Relaxed structures: La2AgIn3

In La2AgIn3, every In atom was replaced by Zn, Ga or Sn. Each began in the structure of La2AgIn3, and the atoms and the lattice relaxed within its symmetry.

La2AgIn3 (Cm), relaxed in PBEsol (our DFT code):
{"group": "Cm", "cell": {"a": 11.252, "b": 4.919, "c": 7.745, "beta": 132.63}, "sites": [["Ag", "2a", 0.1338, 0.5, 0.4404], ["In", "2a", 0.1258, 0.5, 0.8199], ["In", "2a", 0.2936, 0, 0.5955], ["In", "2a", 0.3099, 0, 0.022], ["La", "2a", 0.4279, 0.5, 0.426], ["La", "2a", 0.4961, 0.5, 0.9994]]}

La2AgIn3 (Cm), relaxed in SG4 (VASP):
{"group": "Cm", "cell": {"a": 11.256, "b": 4.917, "c": 7.745, "beta": 132.6}, "sites": [["Ag", "2a", 0.1336, 0.5, 0.4405], ["In", "2a", 0.1259, 0.5, 0.8202], ["In", "2a", 0.2936, 0, 0.5955], ["In", "2a", 0.3099, 0, 0.0215], ["La", "2a", 0.4274, 0.5, 0.4256], ["La", "2a", 0.4968, 0.5, 0.9999]]}

La2AgIn3 (Cm), relaxed in r2SCAN+SOC (our DFT code):
{"group": "Cm", "cell": {"a": 11.439, "b": 4.97, "c": 7.916, "beta": 133.1}, "sites": [["Ag", "2a", 0.134, 0.5, 0.4407], ["In", "2a", 0.1254, 0.5, 0.82], ["In", "2a", 0.2944, 0, 0.5967], ["In", "2a", 0.3095, 0, 0.0203], ["La", "2a", 0.4289, 0.5, 0.4274], ["La", "2a", 0.495, 0.5, 0.998]]}

La2AgIn3 (Cm), relaxed in HSE06 (our DFT code):
{"group": "Cm", "cell": {"a": 11.455, "b": 4.972, "c": 7.91, "beta": 132.99}, "sites": [["Ag", "2a", 0.1335, 0.5, 0.4405], ["In", "2a", 0.1254, 0.5, 0.8219], ["In", "2a", 0.2947, 0, 0.5961], ["In", "2a", 0.309, 0, 0.0188], ["La", "2a", 0.4295, 0.5, 0.4281], ["La", "2a", 0.495, 0.5, 0.9977]]}

La2AgZn3 (Cm), relaxed in PBEsol (our DFT code):
{"group": "Cm", "cell": {"a": 10.529, "b": 4.632, "c": 7.321, "beta": 132.8}, "sites": [["Ag", "2a", 0.1279, 0.5, 0.4315], ["La", "2a", 0.003, 0, 0.0086], ["La", "2a", 0.4279, 0.5, 0.4289], ["Zn", "2a", 0.1305, 0.5, 0.831], ["Zn", "2a", 0.2928, 0, 0.9838], ["Zn", "2a", 0.305, 0, 0.6193]]}

La2AgZn3 (Cm), relaxed in SG4 (VASP):
{"group": "Cm", "cell": {"a": 10.52, "b": 4.639, "c": 7.343, "beta": 132.98}, "sites": [["Ag", "2a", 0.1277, 0.5, 0.4336], ["La", "2a", 0.0053, 0, 0.0107], ["La", "2a", 0.4255, 0.5, 0.4265], ["Zn", "2a", 0.1303, 0.5, 0.829], ["Zn", "2a", 0.2933, 0, 0.9825], ["Zn", "2a", 0.3051, 0, 0.6208]]}

La2AgZn3 (Cm), relaxed in HSE06 (our DFT code):
{"group": "Cm", "cell": {"a": 10.69, "b": 4.729, "c": 7.522, "beta": 132.36}, "sites": [["Ag", "2a", 0.127, 0.5, 0.4276], ["La", "2a", 0.0004, 0, 0.0046], ["La", "2a", 0.4316, 0.5, 0.4345], ["Zn", "2a", 0.1314, 0.5, 0.8363], ["Zn", "2a", 0.2932, 0, 0.9844], ["Zn", "2a", 0.3034, 0, 0.6156]]}

La2AgGa3 (Cm), relaxed in PBEsol (our DFT code):
{"group": "Cm", "cell": {"a": 10.618, "b": 4.635, "c": 7.573, "beta": 134.04}, "sites": [["Ag", "2a", 0.1299, 0.5, 0.4376], ["Ga", "2a", 0.1255, 0.5, 0.8238], ["Ga", "2a", 0.2989, 0, 0.9929], ["Ga", "2a", 0.3045, 0, 0.6153], ["La", "2a", 0.0031, 0, 0.009], ["La", "2a", 0.4252, 0.5, 0.4245]]}

La2AgGa3 (Cm), relaxed in SG4 (VASP):
{"group": "Cm", "cell": {"a": 10.611, "b": 4.631, "c": 7.561, "beta": 134.01}, "sites": [["Ag", "2a", 0.1297, 0.5, 0.4386], ["Ga", "2a", 0.1256, 0.5, 0.8235], ["Ga", "2a", 0.299, 0, 0.9923], ["Ga", "2a", 0.3044, 0, 0.6154], ["La", "2a", 0.0043, 0, 0.0097], ["La", "2a", 0.4241, 0.5, 0.4236]]}

La2AgGa3 (Cm), relaxed in HSE06 (our DFT code):
{"group": "Cm", "cell": {"a": 10.804, "b": 4.691, "c": 7.715, "beta": 134.14}, "sites": [["Ag", "2a", 0.1302, 0.5, 0.4348], ["Ga", "2a", 0.1248, 0.5, 0.8271], ["Ga", "2a", 0.298, 0, 0.9923], ["Ga", "2a", 0.3052, 0, 0.6134], ["La", "2a", 0.4305, 0.5, 0.4313], ["La", "2a", 0.4984, 0.5, 0.0042]]}

La2AgSn3 (Cm), relaxed in PBEsol (our DFT code):
{"group": "Cm", "cell": {"a": 11.601, "b": 4.718, "c": 7.537, "beta": 129.67}, "sites": [["Ag", "2a", 0.1309, 0.5, 0.8114], ["La", "2a", 0.0151, 0, 0.0262], ["La", "2a", 0.4069, 0.5, 0.4076], ["Sn", "2a", 0.1214, 0.5, 0.419], ["Sn", "2a", 0.2846, 0, 0.9901], ["Sn", "2a", 0.3282, 0, 0.6168]]}

La2AgSn3 (Cm), relaxed in SG4 (VASP):
{"group": "Cm", "cell": {"a": 11.579, "b": 4.72, "c": 7.529, "beta": 129.78}, "sites": [["Ag", "2a", 0.131, 0.5, 0.8122], ["La", "2a", 0.0148, 0, 0.0254], ["La", "2a", 0.4076, 0.5, 0.4084], ["Sn", "2a", 0.1215, 0.5, 0.4194], ["Sn", "2a", 0.2851, 0, 0.9903], ["Sn", "2a", 0.3272, 0, 0.6155]]}

La2AgSn3 (Cm), relaxed in r2SCAN+SOC (our DFT code):
{"group": "Cm", "cell": {"a": 11.782, "b": 4.744, "c": 7.688, "beta": 129.62}, "sites": [["Ag", "2a", 0.1303, 0.5, 0.8087], ["La", "2a", 0.0163, 0, 0.0276], ["La", "2a", 0.4057, 0.5, 0.4067], ["Sn", "2a", 0.1211, 0.5, 0.4174], ["Sn", "2a", 0.2851, 0, 0.9918], ["Sn", "2a", 0.3286, 0, 0.6189]]}

La2AgSn3 (Cm), relaxed in HSE06 (our DFT code):
{"group": "Cm", "cell": {"a": 11.768, "b": 4.733, "c": 7.662, "beta": 129.53}, "sites": [["Ag", "2a", 0.1305, 0.5, 0.8083], ["La", "2a", 0.0174, 0, 0.0278], ["La", "2a", 0.4051, 0.5, 0.4067], ["Sn", "2a", 0.1199, 0.5, 0.4149], ["Sn", "2a", 0.2869, 0, 0.9932], ["Sn", "2a", 0.3274, 0, 0.6202]]}
